Relaxed structures from a DFT study of cyclo[CH2CH2CHCHCH] adsorbed on Si-terminated C54-TiSi2(111)

They can include metastable forms and reference structures, such as a clean host or a free molecule. Learned potentials proposed many of the starting structures, and made any amorphous part.

A slab (C5H7Si48Ti24), relaxed in rev-vdW-DF2 with the first 30 atoms held:
84
Lattice="11.8869 0 0 -3.2621 11.4608 0 0 0 25" pbc="T T F"
Si 0.07 2.651 6
Si 6.014 2.651 6
Si 2.945 6.471 6
Si 8.889 6.471 6
Si -0.123 10.292 6
Si 5.82 10.292 6
Si 3.042 1.896 6.934
Si 8.986 1.896 6.934
Si -0.026 5.716 6.934
Si 5.917 5.716 6.934
Si 2.849 9.536 6.934
Si 8.792 9.536 6.934
Ti 5.072 0.384 7.256
Ti 11.016 0.384 7.256
Ti 2.004 4.204 7.256
Ti 7.947 4.204 7.256
Ti -1.065 8.024 7.256
Ti 4.879 8.024 7.256
Ti -0.968 3.448 8.19
Ti 4.975 3.448 8.19
Ti 1.907 7.269 8.19
Ti 7.85 7.269 8.19
Ti -1.162 11.089 8.19
Ti 4.782 11.089 8.19
Si 1.062 1.936 8.512
Si 7.005 1.936 8.512
Si 3.937 5.757 8.512
Si 9.88 5.757 8.512
Si 0.868 9.577 8.512
Si 6.812 9.577 8.512
Si 0.926 5.028 9.445
Si 4.002 1.209 9.459
Si 9.943 1.203 9.459
Si 6.87 5.038 9.464
Si 3.785 8.85 9.457
Si -2.137 8.851 9.457
Si 2.92 3.446 9.72
Si 8.864 3.448 9.733
Si -0.142 7.274 9.721
Si 5.776 7.284 9.743
Si 2.728 11.097 9.736
Si 8.677 11.09 9.729
Si -0.055 2.69 10.549
Si 5.89 2.705 10.548
Si 8.796 6.534 10.544
Si -0.235 10.34 10.547
Si 5.694 10.327 10.53
Si 2.821 6.534 10.581
Ti 1.996 1.176 11.124
Ti 7.936 1.182 11.125
Ti -1.061 5.005 11.117
Ti 1.801 8.819 11.127
Ti 7.751 8.829 11.125
Ti 4.857 5.022 11.158
Ti 4.93 0.448 11.903
Ti 10.9 0.453 11.89
Ti 1.846 4.232 11.867
Ti 7.822 4.255 11.902
Ti -1.179 8.067 11.902
Ti 4.743 8.048 12
Si 0.858 6.564 12.233
Si 6.748 6.563 12.17
Si 3.621 10.39 12.245
Si 3.819 2.744 12.253
Si 9.774 2.745 12.255
Si -2.31 10.376 12.262
Si 0.223 2.597 12.92
Si 6.159 2.6 12.909
Si 9.072 6.381 12.906
Si 0.025 10.235 12.908
Si 5.951 10.322 12.872
Si 3.131 6.173 13.045
H 6.408 5.463 14.662
H 3.862 8.737 14.664
C 4.293 7.746 14.817
C 3.461 6.503 14.924
H 6.414 8.217 14.945
C 5.616 7.474 14.975
H 4.303 4.461 15.18
C 5.835 6.044 15.406
H 2.495 6.637 15.433
C 4.404 5.476 15.596
H 6.43 6.008 16.334
H 4.156 5.413 16.667

A slab (C5H7Si48Ti24), relaxed in rev-vdW-DF2 with the first 30 atoms held:
84
Lattice="11.8869 0 0 -3.2621 11.4608 0 0 0 25" pbc="T T F"
Si 0.07 2.651 6
Si 6.014 2.651 6
Si 2.945 6.471 6
Si 8.889 6.471 6
Si -0.123 10.292 6
Si 5.82 10.292 6
Si 3.042 1.896 6.934
Si 8.986 1.896 6.934
Si -0.026 5.716 6.934
Si 5.917 5.716 6.934
Si 2.849 9.536 6.934
Si 8.792 9.536 6.934
Ti 5.072 0.384 7.256
Ti 11.016 0.384 7.256
Ti 2.004 4.204 7.256
Ti 7.947 4.204 7.256
Ti -1.065 8.024 7.256
Ti 4.879 8.024 7.256
Ti -0.968 3.448 8.19
Ti 4.975 3.448 8.19
Ti 1.907 7.269 8.19
Ti 7.85 7.269 8.19
Ti -1.162 11.089 8.19
Ti 4.782 11.089 8.19
Si 1.062 1.936 8.512
Si 7.005 1.936 8.512
Si 3.937 5.757 8.512
Si 9.88 5.757 8.512
Si 0.868 9.577 8.512
Si 6.812 9.577 8.512
Si 3.986 1.208 9.456
Si 9.945 1.21 9.46
Si 0.933 5.03 9.459
Si 6.876 5.027 9.462
Si -2.14 8.85 9.453
Si 3.808 8.852 9.462
Si 2.924 3.454 9.738
Si 8.868 3.451 9.737
Si -0.147 7.271 9.73
Si 5.798 7.269 9.735
Si 2.726 11.089 9.731
Si 8.676 11.093 9.724
Si -0.04 2.701 10.546
Si 5.891 2.695 10.537
Si 2.825 6.528 10.546
Si 8.77 6.519 10.546
Si 5.712 10.343 10.544
Si -0.26 10.344 10.581
Ti 2 1.18 11.128
Ti 7.943 1.18 11.124
Ti -1.071 4.999 11.131
Ti 4.869 5.004 11.127
Ti 7.755 8.831 11.127
Ti 1.792 8.841 11.152
Ti 4.914 0.423 11.892
Ti 10.899 0.426 11.907
Ti 1.866 4.271 11.904
Ti 7.812 4.263 11.904
Ti -1.198 8.086 11.884
Ti 4.745 8.083 11.902
Si -2.205 10.393 12.245
Si 3.632 10.385 12.236
Si 3.812 2.743 12.272
Si 9.766 2.735 12.258
Si 0.754 6.572 12.257
Si 6.702 6.571 12.263
Si 0.213 2.599 12.906
Si 6.147 2.6 12.893
Si 3.092 6.416 12.905
Si 9.041 6.428 12.909
Si 5.963 10.238 12.906
Si 0.104 10.122 13.093
H 2.953 11.394 14.831
H 3.964 0.82 15.136
C 0.274 10.092 15.063
H 1.013 7.949 15.294
C 1.245 9.011 15.398
H -0.758 9.906 15.403
C 2.428 11.018 15.739
C 0.922 11.351 15.682
C 2.442 9.515 15.755
H 3.327 8.921 15.987
H 6.206 0.016 16.597
H 3.799 0.008 16.709

A slab (C5H7Si48Ti24), relaxed in rev-vdW-DF2 with the first 30 atoms held:
84
Lattice="11.8869 0 0 -3.2621 11.4608 0 0 0 25" pbc="T T F"
Si 0.07 2.651 6
Si 6.014 2.651 6
Si 2.945 6.471 6
Si 8.889 6.471 6
Si -0.123 10.292 6
Si 5.82 10.292 6
Si 3.042 1.896 6.934
Si 8.986 1.896 6.934
Si -0.026 5.716 6.934
Si 5.917 5.716 6.934
Si 2.849 9.536 6.934
Si 8.792 9.536 6.934
Ti 5.072 0.384 7.256
Ti 11.016 0.384 7.256
Ti 2.004 4.204 7.256
Ti 7.947 4.204 7.256
Ti -1.065 8.024 7.256
Ti 4.879 8.024 7.256
Ti -0.968 3.448 8.19
Ti 4.975 3.448 8.19
Ti 1.907 7.269 8.19
Ti 7.85 7.269 8.19
Ti -1.162 11.089 8.19
Ti 4.782 11.089 8.19
Si 1.062 1.936 8.512
Si 7.005 1.936 8.512
Si 3.937 5.757 8.512
Si 9.88 5.757 8.512
Si 0.868 9.577 8.512
Si 6.812 9.577 8.512
Si 3.984 1.209 9.456
Si 9.944 1.21 9.46
Si 0.932 5.03 9.459
Si 6.876 5.025 9.461
Si -2.139 8.848 9.451
Si 3.806 8.853 9.462
Si 2.924 3.454 9.737
Si 8.869 3.451 9.736
Si -0.145 7.27 9.728
Si 5.797 7.268 9.735
Si 2.721 11.093 9.734
Si 8.675 11.094 9.722
Si -0.04 2.7 10.547
Si 5.887 2.693 10.534
Si 2.823 6.527 10.548
Si 8.768 6.516 10.547
Si 5.716 10.345 10.545
Si -0.257 10.347 10.578
Ti 2 1.18 11.125
Ti 7.941 1.182 11.132
Ti -1.071 4.999 11.13
Ti 4.869 5.005 11.127
Ti 1.791 8.841 11.149
Ti 7.757 8.83 11.126
Ti 4.919 0.427 11.917
Ti 10.902 0.425 11.905
Ti 1.864 4.27 11.904
Ti 7.818 4.266 11.901
Ti -1.206 8.073 11.88
Ti 4.745 8.079 11.903
Si -2.199 10.392 12.246
Si 3.645 10.383 12.217
Si 3.813 2.747 12.267
Si 9.769 2.734 12.26
Si 0.753 6.569 12.26
Si 6.703 6.57 12.259
Si 0.217 2.597 12.908
Si 6.146 2.62 12.886
Si 3.09 6.419 12.91
Si 9.039 6.425 12.913
Si 5.972 10.231 12.907
Si 0.1 10.068 13.068
H 3.087 1.755 14.947
C 0.381 10.196 14.999
H 2.659 10.338 15.078
H -1.581 11.254 15.136
C 1.708 10.852 15.233
H 0.312 9.166 15.387
C 4.836 0.674 15.619
C -0.621 11.172 15.671
C 3.389 1.065 15.759
H 5.665 1.358 15.809
H 3.184 1.598 16.702
H -0.844 10.801 16.684

A slab (C5H7Si48Ti24), relaxed in rev-vdW-DF2 with the first 30 atoms held:
84
Lattice="11.8869 0 0 -3.2621 11.4608 0 0 0 25" pbc="T T F"
Si 0.07 2.651 6
Si 6.014 2.651 6
Si 2.945 6.471 6
Si 8.889 6.471 6
Si -0.123 10.292 6
Si 5.82 10.292 6
Si 3.042 1.896 6.934
Si 8.986 1.896 6.934
Si -0.026 5.716 6.934
Si 5.917 5.716 6.934
Si 2.849 9.536 6.934
Si 8.792 9.536 6.934
Ti 5.072 0.384 7.256
Ti 11.016 0.384 7.256
Ti 2.004 4.204 7.256
Ti 7.947 4.204 7.256
Ti -1.065 8.024 7.256
Ti 4.879 8.024 7.256
Ti -0.968 3.448 8.19
Ti 4.975 3.448 8.19
Ti 1.907 7.269 8.19
Ti 7.85 7.269 8.19
Ti -1.162 11.089 8.19
Ti 4.782 11.089 8.19
Si 1.062 1.936 8.512
Si 7.005 1.936 8.512
Si 3.937 5.757 8.512
Si 9.88 5.757 8.512
Si 0.868 9.577 8.512
Si 6.812 9.577 8.512
Si 4.001 1.208 9.462
Si 9.944 1.211 9.46
Si 0.931 5.03 9.463
Si 6.87 5.031 9.454
Si -2.148 8.85 9.456
Si 3.804 8.852 9.457
Si 2.923 3.45 9.736
Si 8.864 3.452 9.734
Si -0.143 7.267 9.733
Si 5.797 7.273 9.722
Si 2.731 11.093 9.738
Si 8.673 11.094 9.739
Si -0.051 2.71 10.547
Si 5.895 2.701 10.541
Si 2.834 6.521 10.542
Si -0.245 10.338 10.54
Si 5.71 10.338 10.546
Si 8.753 6.522 10.566
Ti 1.993 1.186 11.127
Ti 7.939 1.178 11.133
Ti 4.878 5.012 11.128
Ti 1.804 8.819 11.123
Ti 7.755 8.818 11.138
Ti -1.083 5.024 11.157
Ti 4.932 0.444 11.905
Ti 10.877 0.452 11.904
Ti 1.863 4.266 11.902
Ti 7.815 4.275 11.892
Ti -1.215 8.081 11.875
Ti 4.752 8.072 11.903
Si 6.788 6.578 12.242
Si 9.76 2.75 12.262
Si 3.821 2.755 12.265
Si 0.741 6.569 12.275
Si -2.327 10.386 12.278
Si 3.623 10.377 12.26
Si 0.212 2.599 12.909
Si 6.163 2.6 12.896
Si 3.079 6.423 12.902
Si 0.011 10.239 12.899
Si 5.955 10.248 12.905
Si 9.096 6.341 13.05
C 9.137 6.537 15.016
H 6.704 4.738 15.091
H 9.092 4.311 15.184
H 8.022 8.517 15.164
H -1.752 6.922 15.277
C 8.001 7.442 15.353
C 8.764 5.212 15.726
C 6.939 6.755 15.815
C 7.229 5.282 15.902
H 5.973 7.194 16.068
H 9.254 5.199 16.715
H 6.889 4.828 16.846

A slab (C5H7Si48Ti24), relaxed in rev-vdW-DF2 with the first 30 atoms held:
84
Lattice="11.8869 0 0 -3.2621 11.4608 0 0 0 25" pbc="T T F"
Si 0.07 2.651 6
Si 6.014 2.651 6
Si 2.945 6.471 6
Si 8.889 6.471 6
Si -0.123 10.292 6
Si 5.82 10.292 6
Si 3.042 1.896 6.934
Si 8.986 1.896 6.934
Si -0.026 5.716 6.934
Si 5.917 5.716 6.934
Si 2.849 9.536 6.934
Si 8.792 9.536 6.934
Ti 5.072 0.384 7.256
Ti 11.016 0.384 7.256
Ti 2.004 4.204 7.256
Ti 7.947 4.204 7.256
Ti -1.065 8.024 7.256
Ti 4.879 8.024 7.256
Ti -0.968 3.448 8.19
Ti 4.975 3.448 8.19
Ti 1.907 7.269 8.19
Ti 7.85 7.269 8.19
Ti -1.162 11.089 8.19
Ti 4.782 11.089 8.19
Si 1.062 1.936 8.512
Si 7.005 1.936 8.512
Si 3.937 5.757 8.512
Si 9.88 5.757 8.512
Si 0.868 9.577 8.512
Si 6.812 9.577 8.512
Si 4 1.21 9.46
Si 9.928 1.208 9.457
Si 0.932 5.025 9.461
Si 6.876 5.03 9.459
Si 3.804 8.849 9.451
Si -2.138 8.854 9.462
Si 2.926 3.451 9.736
Si 8.867 3.454 9.737
Si -0.146 7.268 9.735
Si 5.798 7.27 9.727
Si 2.731 11.094 9.721
Si 8.664 11.093 9.736
Si -0.057 2.692 10.533
Si 5.903 2.7 10.547
Si 2.825 6.516 10.547
Si 8.767 6.526 10.548
Si -0.228 10.345 10.545
Si 5.687 10.348 10.578
Ti 1.997 1.182 11.132
Ti 7.942 1.181 11.124
Ti -1.075 5.005 11.126
Ti 4.872 4.998 11.13
Ti 1.813 8.83 11.125
Ti 7.734 8.841 11.149
Ti 4.959 0.425 11.905
Ti 10.861 0.428 11.921
Ti 1.875 4.267 11.901
Ti 7.806 4.27 11.903
Ti -1.199 8.08 11.902
Ti 4.737 8.072 11.879
Si -2.3 10.383 12.219
Si 3.745 10.392 12.244
Si 3.825 2.734 12.26
Si 9.756 2.749 12.265
Si 0.759 6.57 12.259
Si 6.696 6.568 12.259
Si 0.202 2.625 12.884
Si 6.16 2.597 12.908
Si 3.095 6.425 12.913
Si 9.033 6.419 12.91
Si 0.028 10.231 12.907
Si 6.045 10.059 13.065
H 8.839 1.704 14.92
C 6.324 10.197 14.994
H 8.59 10.482 15.073
C 7.608 10.935 15.225
H 4.296 11.119 15.151
H 6.321 9.163 15.379
C 10.654 0.748 15.604
C 9.185 1.047 15.742
C 5.267 11.107 15.672
H 11.437 1.486 15.791
H 8.945 1.577 16.677
H 5.083 10.73 16.692
